Relaxed structures from a DFT study of an O vacancy in amorphous Ga-Zn oxide (Ga:Zn = 2:1)

They can include metastable forms and reference structures, such as a clean host or a free molecule. Learned potentials proposed many of the starting structures, and made any amorphous part.

A periodic cell (Ga48O95Zn24, charge +2), relaxed in HSE06:
167
Lattice="12.7984 0 0 0 12.7984 0 0 0 12.7984" pbc="T T T"
O 0.383 0.362 0.074
O 7.734 9.259 0.125
O 10.325 1.499 0.444
O 6.696 4.08 0.416
Ga 12.581 4.903 0.361
O 5.338 11.25 0.695
Ga 9.744 12.525 0.682
O 10.141 4.294 0.899
Ga 3.54 1.38 1.042
O 12.653 3.193 1.032
O 9.03 6.557 0.973
Zn 12.576 8.158 0.971
O 7.852 0.013 1.072
O 5.416 1.404 1.145
Zn 3.068 4.616 1.062
Ga 4.578 7.519 1.089
Zn 7.258 5.769 1.215
Zn 9.108 8.484 1.406
Ga 6.547 9.999 1.364
O 12.147 6.223 1.567
Ga 9.696 2.731 1.676
O 2.686 2.841 1.713
O 2.801 12.668 1.682
Ga 6.185 2.968 1.817
O 10.96 9.021 1.809
O 3.917 6.095 2.016
Zn 0.912 12.6 2
O 5.602 8.607 2.184
O 10.598 12.1 2.202
O 7.925 2.663 2.348
Zn 10.356 5.671 2.262
Zn 4.102 11.51 2.347
O 1.124 7.994 2.412
Ga 1.051 2.918 2.523
O 0.503 10.8 2.583
O 7.601 10.614 2.74
Ga 11.461 10.632 2.679
Ga 7.229 12.42 2.852
O 5.02 3.701 3.029
O 6.743 5.911 3.033
O 0.42 1.321 3.072
Ga 0.54 6.41 3.208
O 3.426 9.885 3.155
O 0.724 4.528 3.327
Ga 1.628 9.516 3.289
O 10.222 2.448 3.45
O 8.723 8.145 3.488
O 5.451 12.371 3.452
Ga 4.98 5.657 3.56
Zn 10.642 8.269 3.779
Ga 4.795 8.921 3.922
O 9.607 5.409 4.022
Ga 8.485 2.317 4.116
Ga 8.073 6.469 4.146
O 8.094 0.496 4.171
Zn 11.704 1.573 4.183
O 11.854 6.921 4.252
O 11.221 9.974 4.412
Zn 7.775 9.561 4.489
Ga 4.176 3.189 4.648
O 4.539 7.26 4.587
O 2.347 3.001 4.721
O 1.612 6.32 4.8
O 2.767 12.509 5.011
Ga 4.602 12.766 5.032
O 5.92 9.752 5.056
O 1.558 9.369 5.15
O 5.093 1.76 5.341
Ga 1.269 4.507 5.271
O 4.54 4.89 5.268
Ga 10.989 5.658 5.262
O 7.708 3.232 5.407
Zn 1.763 1.29 5.555
O 12.648 1.488 5.848
O 12.188 4.413 5.817
O 7.447 6.861 5.759
Zn 8.543 12.386 5.791
O 10.481 12.25 5.931
Ga 1.519 7.74 5.955
Zn 1.91 11.097 6.002
Ga 11.324 10.627 6.095
Ga 4.328 6.458 6.291
O 8.038 10.536 6.308
Ga 6.616 2.224 6.426
O 5.01 11.991 6.638
O 10.23 6.613 6.684
Ga 6.083 10.508 6.794
O 0.094 11.378 6.831
Ga 11.616 0.475 6.956
O 7.62 0.772 7.089
O 1.969 4.538 7.067
O 2.87 7.23 7.117
Ga 8.422 6.439 7.182
Zn 11.637 3.334 7.295
O 0.236 7.481 7.277
O 10.511 9.527 7.345
O 2.537 1.483 7.415
O 10.404 1.846 7.383
Ga 11.3 7.854 7.613
O 5.473 6.376 7.75
O 4.93 9.214 7.753
Zn 3.818 0.191 7.933
O 5.789 2.933 7.888
O 2.473 11.164 8.023
Zn 1.504 6.126 8.12
Ga 2.191 3.088 8.157
O 8.13 4.976 8.218
Ga 8.764 10.482 8.153
Ga 9.048 0.994 8.262
Zn 6.167 4.709 8.433
O 7.979 7.842 8.408
Ga 6.066 7.931 8.54
O 6.907 10.731 8.559
O 12.111 0.151 8.732
O 0.34 2.97 8.676
Ga 0.723 11.629 8.682
Ga 3.557 9.914 8.828
O 9.543 12.078 8.755
O 10.837 4.28 8.927
Zn 6.416 1.761 9.292
Ga 9.108 3.933 9.339
O 5.081 0.395 9.362
O 8.356 2.228 9.438
O 11.004 7.463 9.382
Ga 0.18 1.447 9.689
Ga 9.292 7.939 9.806
Ga 5.914 11.627 9.832
O 2.875 3.394 9.855
O 0.821 5.504 9.912
O 2.506 8.792 9.937
O 9.218 9.77 9.939
O 12.705 10.513 9.919
O 1.474 0.202 10.016
Ga 12.223 4.18 10.08
Zn 10.814 11.278 10.163
O 5.701 7.989 10.337
O 4.472 10.586 10.301
O 6.201 4.503 10.43
Zn 12.371 6.983 10.695
O 3.665 6.156 10.763
Ga 3.896 7.954 10.876
Zn 4.14 2.332 10.991
O 12.28 2.51 11.046
Ga 2.378 4.814 10.994
Ga 1.113 9.644 11.037
O 8.877 4.121 11.21
O 8.778 6.939 11.212
O 6.918 11.907 11.334
O 6.28 1.832 11.417
Zn 8.383 10.652 11.541
Ga 7.214 3.414 11.559
Ga 5.114 5.3 11.63
O 11.517 5.356 11.625
Zn 7.085 7.766 11.723
Ga 1.826 12.696 11.805
O 0.221 8.311 11.898
O 3.314 0.964 12.05
O 2.075 10.886 12.002
O 10.015 11.587 11.952
O 3.951 3.998 12.192
Ga 9.641 5.498 12.224
Zn 3.994 10.551 12.233
O 1.531 5.104 12.618
O 3.83 8.572 12.601
Ga 6.416 0.312 12.667
Ga 12.098 1.813 12.77
O 5.858 6.607 12.779

A periodic cell (Ga48O95Zn24, charge +2), relaxed in r2SCAN:
167
Lattice="12.7984 0 0 0 12.7984 0 0 0 12.7984" pbc="T T T"
Ga 12.391 4.812 0.228
O 7.736 9.26 0.161
O 10.337 1.465 0.445
O 6.604 4.155 0.422
O 5.385 11.303 0.719
Ga 9.734 12.533 0.831
Zn 12.602 8.104 0.895
Ga 3.583 1.45 1.041
O 10.646 4.212 0.976
O 9.074 6.462 0.979
Zn 2.983 4.676 1.091
Ga 4.572 7.574 1.113
O 7.875 0.052 1.16
O 5.471 1.44 1.199
Zn 7.235 5.827 1.212
Zn 9.11 8.46 1.392
Ga 6.57 10.022 1.41
O 12.21 6.212 1.523
Ga 9.854 2.747 1.689
O 2.699 2.894 1.73
Ga 6.235 3.016 1.85
O 10.969 9.024 1.758
Zn 0.935 12.626 1.751
O 2.834 0.025 1.856
O 3.897 6.13 2.025
O 5.668 8.596 2.217
O 8.028 2.832 2.299
Zn 10.456 5.663 2.282
Zn 4.114 11.572 2.346
O 0.204 1.508 2.421
O 1.131 7.972 2.355
O 10.74 12.205 2.362
O 0.562 10.837 2.521
Ga 11.53 10.593 2.662
O 7.653 10.642 2.775
Ga 1.331 2.794 2.929
Ga 7.214 12.441 2.914
O 6.72 5.903 3.029
O 3.488 9.873 3.001
O 5.033 3.708 3.059
Ga 0.55 6.359 3.139
Ga 1.693 9.499 3.167
O 0.636 4.45 3.328
O 10.275 2.364 3.449
O 8.712 8.125 3.463
O 5.458 12.366 3.507
Zn 11.578 0.945 3.576
Ga 4.952 5.667 3.565
Zn 10.64 8.215 3.723
Ga 4.797 8.943 3.932
O 9.579 5.352 3.984
Ga 8.539 2.394 4.088
Ga 8.061 6.443 4.136
O 8.09 0.572 4.189
O 11.835 6.848 4.194
O 11.218 9.911 4.359
Zn 7.784 9.561 4.506
O 2.303 2.913 4.64
O 4.548 7.271 4.602
Ga 4.191 3.17 4.661
O 1.597 6.265 4.765
O 1.817 9.236 5.006
O 2.804 12.457 5.021
O 5.917 9.792 5.065
Ga 4.629 12.768 5.096
O 12.679 1.146 5.203
Ga 10.948 5.616 5.238
Ga 1.172 4.504 5.297
O 4.447 4.884 5.272
O 5.118 1.772 5.374
O 7.713 3.297 5.369
Zn 1.747 1.173 5.638
O 7.42 6.841 5.747
Zn 8.529 12.414 5.792
O 12.129 4.38 5.869
Ga 1.508 7.704 5.918
Zn 1.999 10.954 5.879
O 10.48 12.193 5.85
Ga 11.297 10.555 6.06
Ga 4.316 6.462 6.299
O 8.043 10.578 6.306
Ga 6.674 2.265 6.43
Ga 11.591 0.662 6.548
O 10.208 6.591 6.658
O 0.212 10.657 6.711
O 5.045 12.055 6.723
Ga 6.118 10.559 6.819
O 7.73 0.849 7.111
O 1.832 4.473 7.085
O 2.833 7.182 7.125
Ga 8.402 6.454 7.182
O 0.197 7.429 7.216
O 10.514 1.928 7.326
O 10.405 9.511 7.311
O 2.579 1.568 7.355
Zn 11.603 3.521 7.471
Ga 11.272 7.872 7.565
O 4.973 9.246 7.747
O 5.455 6.374 7.761
O 5.852 2.968 7.898
O 2.544 11.159 7.942
O 12.633 0.147 7.962
Zn 3.729 0.196 8.034
Zn 1.473 6.117 8.14
Ga 2.125 3.073 8.243
Ga 8.823 10.578 8.194
Ga 9.175 1.066 8.284
O 8.135 5.018 8.275
O 7.947 7.87 8.382
Ga 0.697 11.359 8.376
Zn 6.16 4.737 8.483
Ga 6.054 7.936 8.539
O 6.952 10.886 8.562
Ga 3.619 9.957 8.839
O 9.695 12.158 8.756
O 0.274 2.938 8.882
O 10.846 4.348 9.074
Zn 6.484 1.81 9.309
O 10.968 7.52 9.339
O 5.055 0.524 9.421
Ga 0.099 1.177 9.44
Ga 9.102 4.008 9.433
O 8.43 2.279 9.457
Ga 9.265 8.04 9.765
Ga 5.948 11.745 9.849
O 1.648 0.334 9.876
O 2.909 3.447 9.863
O 0.829 5.555 9.946
O 2.518 8.863 9.929
O 12.733 10.686 9.909
O 9.152 9.843 9.953
Ga 12.266 4.22 10.206
O 5.635 8.032 10.324
O 4.503 10.696 10.294
Zn 10.885 11.752 10.378
O 11.46 0.883 10.526
O 6.192 4.535 10.472
Zn 12.372 7.13 10.638
Zn 4.151 2.296 10.919
O 3.621 6.168 10.887
Ga 3.84 7.965 10.908
Ga 1.135 9.783 11.021
Ga 2.344 4.794 11.087
O 8.687 7.074 11.182
O 8.891 4.196 11.321
O 6.358 1.851 11.447
O 6.97 11.956 11.362
Ga 7.215 3.459 11.615
O 11.413 5.693 11.608
Zn 8.41 10.662 11.574
Ga 1.895 12.782 11.634
Ga 5.089 5.279 11.72
Zn 6.991 7.87 11.706
O 12.443 3.256 11.797
O 0.263 8.42 11.855
O 2.136 10.979 11.999
O 3.434 0.935 12.07
Ga 9.62 5.73 12.114
Ga 11.888 1.524 12.209
O 3.896 3.972 12.231
Zn 4.044 10.622 12.23
O 10.036 11.499 12.173
O 3.849 8.648 12.62
Ga 6.447 0.339 12.712
O 0.44 0.384 12.699
O 1.43 5.071 12.707
O 5.847 6.659 12.795

A periodic cell (Ga48O95Zn24, charge +2), relaxed in HSE06:
167
Lattice="12.7984 0 0 0 12.7984 0 0 0 12.7984" pbc="T T T"
Ga 12.371 4.814 0.226
O 7.719 9.246 0.171
O 6.628 4.159 0.436
O 10.341 1.458 0.453
O 5.333 11.19 0.762
Ga 9.76 12.527 0.842
O 9.075 6.453 0.949
Zn 12.606 8.096 0.881
Ga 3.628 1.482 1.016
O 10.722 4.158 1.044
O 5.515 1.46 1.149
Zn 2.953 4.705 1.107
Ga 4.561 7.542 1.102
O 7.901 0.01 1.175
Zn 7.221 5.846 1.203
Zn 9.115 8.46 1.379
Ga 6.546 9.976 1.43
O 12.202 6.224 1.527
Ga 9.88 2.719 1.724
O 2.728 2.9 1.739
O 10.977 9.037 1.737
O 2.857 0.076 1.874
Ga 6.258 3.022 1.853
Zn 0.96 12.648 1.856
O 3.885 6.137 2.058
O 5.643 8.55 2.225
O 8.045 2.807 2.305
Zn 10.449 5.647 2.26
O 1.136 7.976 2.345
Zn 4.107 11.569 2.316
O 10.762 12.203 2.361
O 0.228 1.521 2.505
O 0.57 10.837 2.569
Ga 11.539 10.592 2.653
O 7.625 10.606 2.79
Ga 1.369 2.812 2.933
Ga 7.216 12.403 2.907
O 6.725 5.893 3.028
O 3.489 9.887 3.043
O 5.061 3.7 3.071
Ga 0.541 6.375 3.131
Ga 1.704 9.486 3.172
O 0.677 4.47 3.321
O 8.715 8.113 3.433
O 10.261 2.334 3.486
O 5.458 12.39 3.476
Zn 11.594 0.967 3.646
Ga 4.959 5.672 3.568
Zn 10.642 8.214 3.688
Ga 4.796 8.935 3.936
O 9.585 5.367 3.978
Ga 8.52 2.358 4.094
Ga 8.069 6.444 4.118
O 8.088 0.537 4.178
O 11.834 6.86 4.192
O 11.154 9.92 4.334
Zn 7.77 9.519 4.517
O 2.318 2.929 4.648
O 4.561 7.27 4.617
Ga 4.207 3.178 4.66
O 1.581 6.289 4.763
O 1.817 9.229 5.009
O 2.817 12.479 5.046
O 5.913 9.789 5.073
Ga 4.639 12.786 5.05
Ga 10.947 5.631 5.23
O 12.692 1.101 5.269
Ga 1.162 4.532 5.274
O 4.45 4.89 5.268
O 5.104 1.778 5.403
O 7.7 3.265 5.372
Zn 1.763 1.201 5.637
O 7.461 6.907 5.721
O 12.122 4.388 5.843
Zn 2.002 10.954 5.843
Zn 8.542 12.41 5.788
Ga 1.511 7.706 5.928
O 10.487 12.184 5.895
Ga 11.249 10.524 6.035
Ga 4.318 6.46 6.299
O 8.033 10.578 6.344
Ga 6.673 2.258 6.463
Ga 11.632 0.601 6.623
O 0.182 10.645 6.637
O 10.219 6.6 6.656
O 5.051 12.061 6.678
Ga 6.114 10.565 6.822
O 7.743 0.846 7.087
O 1.81 4.511 7.059
O 2.842 7.185 7.123
Ga 8.408 6.503 7.169
O 0.212 7.461 7.24
O 10.561 1.893 7.339
O 10.41 9.502 7.319
O 2.566 1.583 7.383
Zn 11.589 3.515 7.442
Ga 11.277 7.87 7.569
O 5.473 6.379 7.746
O 4.979 9.268 7.759
Zn 3.771 0.183 7.885
O 5.871 2.966 7.933
O 2.516 11.139 7.936
O 12.719 0.098 8.021
Ga 2.073 3.12 8.197
Zn 1.485 6.141 8.161
Ga 8.772 10.642 8.211
Ga 9.165 1.102 8.26
O 8.148 5.08 8.268
Ga 0.651 11.228 8.305
O 7.933 7.908 8.37
Zn 6.186 4.747 8.497
Ga 6.044 7.938 8.535
O 6.904 10.988 8.568
O 0.253 2.914 8.848
Ga 3.609 9.955 8.84
O 9.681 12.196 8.758
O 10.876 4.384 9.047
O 10.956 7.554 9.344
O 4.984 0.593 9.427
Zn 6.467 1.923 9.444
O 8.465 2.356 9.378
Ga 9.131 4.064 9.407
Ga 0.168 1.166 9.468
Ga 9.257 8.098 9.736
O 2.847 3.43 9.829
O 0.828 5.539 9.944
O 2.526 8.848 9.923
O 9.104 9.89 9.941
O 12.793 10.699 9.912
Ga 5.89 11.789 9.874
O 1.78 0.597 10.082
Ga 12.287 4.199 10.179
O 5.613 8.069 10.31
O 4.444 10.749 10.28
Zn 3.564 1.725 10.419
Zn 10.832 11.792 10.387
O 11.537 0.85 10.548
O 6.241 4.519 10.489
Zn 12.374 7.1 10.625
O 3.638 6.122 10.774
Ga 3.827 7.908 10.891
Ga 1.147 9.745 11.017
Ga 2.375 4.749 11.126
O 8.677 7.152 11.161
O 8.937 4.273 11.292
O 6.876 11.912 11.409
O 6.771 1.803 11.456
O 11.403 5.711 11.626
Zn 8.365 10.666 11.598
Ga 7.3 3.506 11.652
Ga 5.073 5.224 11.69
Zn 6.956 7.87 11.7
O 12.427 3.253 11.773
O 0.251 8.405 11.836
Ga 1.851 12.723 11.791
O 2.116 10.927 12.031
O 3.447 0.841 12.111
Ga 9.615 5.821 12.058
Ga 11.892 1.531 12.225
Zn 4.046 10.571 12.227
O 10 11.504 12.167
O 3.834 4.049 12.28
O 3.815 8.584 12.6
Ga 6.568 0.425 12.693
O 1.393 5.068 12.705
O 0.393 0.364 12.793
O 5.823 6.636 12.768

A periodic cell (Ga48O95Zn24), relaxed in r2SCAN:
167
Lattice="12.7984 0 0 0 12.7984 0 0 0 12.7984" pbc="T T T"
Ga 8.231 3.253 0.033
O 7.672 9.268 0.138
O 0.452 0.412 0.156
Ga 12.571 4.713 0.191
O 10.39 1.447 0.418
O 6.591 4.182 0.449
O 5.288 11.143 0.741
Zn 12.543 7.91 0.847
Ga 9.692 12.556 0.772
O 8.998 6.581 0.94
Ga 3.445 1.44 0.976
O 9.693 4.064 0.984
O 5.33 1.439 1.081
Ga 4.572 7.488 1.055
Zn 2.997 4.584 1.232
Zn 7.184 5.893 1.244
O 7.855 12.625 1.198
O 12.374 3.132 1.297
Zn 9.034 8.52 1.398
Ga 6.493 9.942 1.421
O 12.089 6.016 1.577
O 2.428 2.788 1.721
O 10.937 8.912 1.708
Ga 10.649 2.713 1.762
Ga 5.988 3.014 1.833
O 2.79 12.792 1.87
O 7.733 2.566 2.099
O 3.861 6.136 2.058
Zn 0.917 12.591 2.051
Zn 10.265 5.599 2.153
O 5.65 8.48 2.227
O 1.068 7.86 2.314
Zn 4.078 11.53 2.276
O 10.681 12.081 2.264
Ga 11.487 10.477 2.571
O 0.513 10.719 2.553
Ga 0.874 2.756 2.711
O 7.58 10.511 2.813
Ga 7.19 12.316 2.935
O 4.773 3.727 3
O 3.466 9.82 2.963
O 6.694 5.789 3.069
Ga 1.681 9.38 3.122
O 0.176 1.141 3.227
Ga 0.477 6.297 3.18
O 10.277 2.268 3.467
O 0.596 4.422 3.454
O 8.64 8.071 3.478
O 5.425 12.339 3.467
Ga 4.904 5.673 3.587
Zn 10.558 8.157 3.709
Zn 11.19 0.547 3.765
Ga 8.448 2.345 3.776
Ga 4.78 8.936 3.929
O 9.618 5.392 3.97
O 8.2 0.494 4.057
Ga 8.031 6.375 4.158
O 11.868 6.953 4.276
O 10.937 9.946 4.27
O 4.558 7.276 4.631
Zn 7.743 9.507 4.555
Ga 4.045 3.178 4.677
O 2.226 2.904 4.789
O 1.596 6.26 4.774
Ga 4.561 0.016 5.019
O 1.839 9.207 4.955
O 2.748 12.517 5.018
O 7.716 3.35 5.063
O 5.869 9.834 5.087
O 5.12 1.808 5.251
Ga 1.187 4.477 5.321
O 4.439 4.883 5.285
Ga 10.962 5.683 5.251
O 10.765 12.435 5.541
Zn 1.64 1.2 5.747
Zn 8.72 12.476 5.701
O 7.407 6.821 5.759
Zn 2.041 10.943 5.838
O 12.113 4.442 5.9
Ga 1.486 7.712 5.905
Ga 11.241 10.643 5.922
Ga 6.79 2.366 6.24
Ga 4.279 6.455 6.312
O 8.048 10.692 6.285
Ga 12.103 0.79 6.493
O 0.151 10.647 6.497
O 10.189 6.677 6.648
O 5.126 12.285 6.685
Ga 6.082 10.709 6.809
O 7.873 0.973 6.857
O 1.822 4.582 7.119
O 2.825 7.235 7.123
O 10.697 1.839 7.226
Ga 8.396 6.468 7.202
O 0.183 7.531 7.22
O 10.398 9.648 7.263
O 2.779 1.673 7.437
Zn 11.491 3.54 7.433
Ga 11.256 7.991 7.534
Zn 4.651 1.252 7.699
O 5.808 2.908 7.66
O 5.029 9.329 7.74
O 5.433 6.368 7.762
O 2.393 10.823 7.816
Ga 9.208 1.201 8.114
O 12.524 12.696 8.127
Ga 2.074 3.148 8.203
Zn 1.468 6.223 8.179
Ga 8.733 10.713 8.165
O 8.081 5.034 8.271
O 7.935 7.93 8.332
Ga 0.598 11.057 8.255
Zn 6.072 4.654 8.454
Ga 6.044 7.952 8.488
O 6.884 11.147 8.529
O 9.622 12.276 8.669
O 0.243 2.84 8.761
Ga 3.613 9.96 8.827
O 10.799 4.378 9.067
O 8.508 2.344 9.34
O 10.931 7.617 9.307
Ga 0.135 1.084 9.437
Ga 9.028 4.088 9.531
O 5.25 0.938 9.617
Ga 9.24 8.17 9.71
Ga 5.861 11.969 9.83
O 2.783 3.366 9.897
O 0.766 5.593 9.882
O 9.014 9.959 9.898
O 0.053 10.431 9.85
Ga 12.343 4.175 10.022
O 2.651 8.748 9.95
O 1.711 0.521 10.124
Zn 6.679 2.272 10.131
O 4.389 10.935 10.2
O 6.114 4.142 10.314
O 5.658 8.115 10.276
Zn 3.471 1.589 10.362
Zn 10.582 12.014 10.358
O 11.569 0.866 10.631
Zn 12.319 7.051 10.596
O 3.839 5.951 10.837
Ga 3.917 7.745 10.887
Ga 1.205 9.591 10.991
O 8.701 7.208 11.135
Ga 2.559 4.655 11.225
O 8.826 4.37 11.36
O 6.801 12.005 11.406
O 12.516 3.292 11.599
Zn 8.233 10.693 11.567
Zn 6.956 7.84 11.685
Ga 5.348 4.864 11.789
O 11.414 5.731 11.777
Ga 1.782 12.614 11.829
O 0.277 8.279 11.853
O 7.447 1.85 11.957
O 2.092 10.823 12.044
O 3.388 0.734 12.088
Ga 9.612 5.879 12.072
Zn 4.054 10.556 12.133
O 9.891 11.524 12.1
Ga 12.033 1.611 12.275
O 3.919 3.882 12.427
O 3.876 8.554 12.553
O 1.542 5.144 12.708
O 5.86 6.583 12.734
Ga 6.573 0.447 12.787

A periodic cell (Ga48O95Zn24), relaxed in HSE06:
167
Lattice="12.7984 0 0 0 12.7984 0 0 0 12.7984" pbc="T T T"
Ga 8.229 3.275 0.018
O 7.668 9.267 0.145
O 0.452 0.418 0.152
Ga 12.565 4.717 0.183
O 10.402 1.432 0.418
O 6.594 4.184 0.45
Zn 12.551 7.909 0.849
O 5.272 11.108 0.753
Ga 9.697 12.55 0.777
O 8.995 6.577 0.933
Ga 3.446 1.43 0.981
O 9.684 4.052 0.982
O 5.333 1.443 1.066
Ga 4.573 7.477 1.057
Zn 2.993 4.577 1.236
O 7.859 12.623 1.201
O 12.362 3.139 1.293
Zn 7.181 5.89 1.251
Zn 9.04 8.514 1.396
Ga 6.487 9.929 1.425
O 12.093 6.009 1.575
Ga 10.64 2.704 1.75
O 2.434 2.778 1.729
O 10.939 8.916 1.706
Ga 5.988 3.012 1.827
O 2.796 12.782 1.865
Zn 0.924 12.587 2.048
O 7.724 2.561 2.099
Zn 10.265 5.591 2.141
O 3.868 6.129 2.06
O 5.639 8.473 2.23
O 1.071 7.851 2.319
Zn 4.08 11.52 2.287
O 10.686 12.07 2.26
O 0.52 10.707 2.537
Ga 11.499 10.473 2.566
Ga 0.864 2.756 2.69
O 7.564 10.508 2.815
Ga 7.185 12.31 2.932
O 4.785 3.726 3.002
O 3.463 9.814 2.988
O 6.696 5.802 3.075
Ga 1.681 9.372 3.124
O 0.178 1.144 3.215
Ga 0.471 6.292 3.18
O 10.268 2.254 3.448
O 0.619 4.417 3.442
O 8.646 8.075 3.481
O 5.426 12.347 3.468
Ga 4.909 5.674 3.587
Zn 10.564 8.174 3.714
Zn 11.197 0.546 3.761
Ga 8.445 2.329 3.767
Ga 4.782 8.93 3.934
O 9.62 5.402 3.963
O 8.194 0.482 4.054
Ga 8.039 6.38 4.155
O 11.855 6.942 4.261
O 10.97 9.952 4.268
O 4.557 7.273 4.632
Zn 7.731 9.504 4.558
Ga 4.052 3.185 4.676
O 2.24 2.914 4.81
O 1.577 6.255 4.776
Ga 4.567 0.024 5.018
O 1.813 9.206 4.955
O 2.761 12.515 5.031
O 7.728 3.333 5.057
O 5.865 9.825 5.097
Ga 10.96 5.681 5.245
O 5.12 1.815 5.254
Ga 1.183 4.471 5.316
O 4.441 4.888 5.279
O 10.77 12.43 5.543
Zn 8.724 12.477 5.7
Zn 1.661 1.206 5.756
O 7.425 6.821 5.757
Zn 2.047 10.938 5.846
O 12.104 4.433 5.881
Ga 1.484 7.707 5.899
Ga 11.253 10.642 5.923
Ga 6.798 2.365 6.234
Ga 4.278 6.454 6.309
O 8.041 10.698 6.306
Ga 12.103 0.776 6.503
O 0.157 10.67 6.504
O 10.193 6.669 6.648
O 5.14 12.292 6.676
Ga 6.08 10.715 6.816
O 7.887 0.982 6.851
O 1.802 4.576 7.121
O 2.82 7.225 7.11
O 10.702 1.831 7.231
Ga 8.403 6.469 7.202
O 0.177 7.537 7.208
O 10.405 9.641 7.244
Zn 11.496 3.532 7.425
O 2.787 1.683 7.461
Ga 11.252 7.99 7.529
Zn 4.662 1.259 7.696
O 5.822 2.91 7.652
O 5.433 6.371 7.754
O 5.04 9.338 7.756
O 2.4 10.817 7.825
Ga 9.21 1.209 8.113
O 12.524 12.69 8.139
Ga 2.069 3.153 8.208
Zn 1.446 6.22 8.163
Ga 8.708 10.74 8.177
O 8.091 5.038 8.271
O 7.93 7.919 8.334
Ga 0.608 11.059 8.259
Zn 6.084 4.656 8.45
Ga 6.042 7.947 8.488
O 6.869 11.175 8.537
O 9.61 12.287 8.679
O 0.244 2.834 8.767
Ga 3.62 9.964 8.839
O 10.804 4.367 9.063
O 8.511 2.352 9.336
O 10.921 7.631 9.3
Ga 0.137 1.082 9.437
Ga 9.037 4.092 9.527
O 5.245 0.944 9.623
Ga 9.234 8.182 9.7
O 0.068 10.413 9.841
Ga 5.853 11.981 9.847
O 2.765 3.368 9.906
O 0.736 5.604 9.867
O 8.984 9.963 9.889
Ga 12.347 4.172 10.014
O 2.664 8.752 9.96
O 1.703 0.511 10.128
Zn 6.68 2.283 10.126
O 4.395 10.933 10.21
O 6.112 4.151 10.316
O 5.655 8.104 10.273
Zn 3.455 1.58 10.356
Zn 10.571 12.037 10.367
O 11.579 0.868 10.635
Zn 12.307 7.055 10.595
O 3.838 5.948 10.843
Ga 3.919 7.738 10.888
Ga 1.208 9.586 10.993
O 8.707 7.232 11.135
Ga 2.577 4.644 11.238
O 8.826 4.392 11.351
O 6.791 12.018 11.422
O 12.489 3.3 11.598
Zn 8.223 10.698 11.576
Zn 6.955 7.839 11.684
Ga 5.352 4.871 11.789
O 11.405 5.747 11.792
Ga 1.779 12.612 11.832
O 0.275 8.281 11.851
O 7.462 1.864 11.953
O 2.086 10.823 12.042
O 3.365 0.75 12.091
Ga 9.607 5.899 12.061
Zn 4.044 10.537 12.139
O 9.881 11.527 12.1
Ga 12.036 1.614 12.273
O 3.931 3.895 12.434
O 3.873 8.533 12.555
O 1.539 5.122 12.7
O 5.862 6.581 12.735
Ga 6.598 0.472 12.789
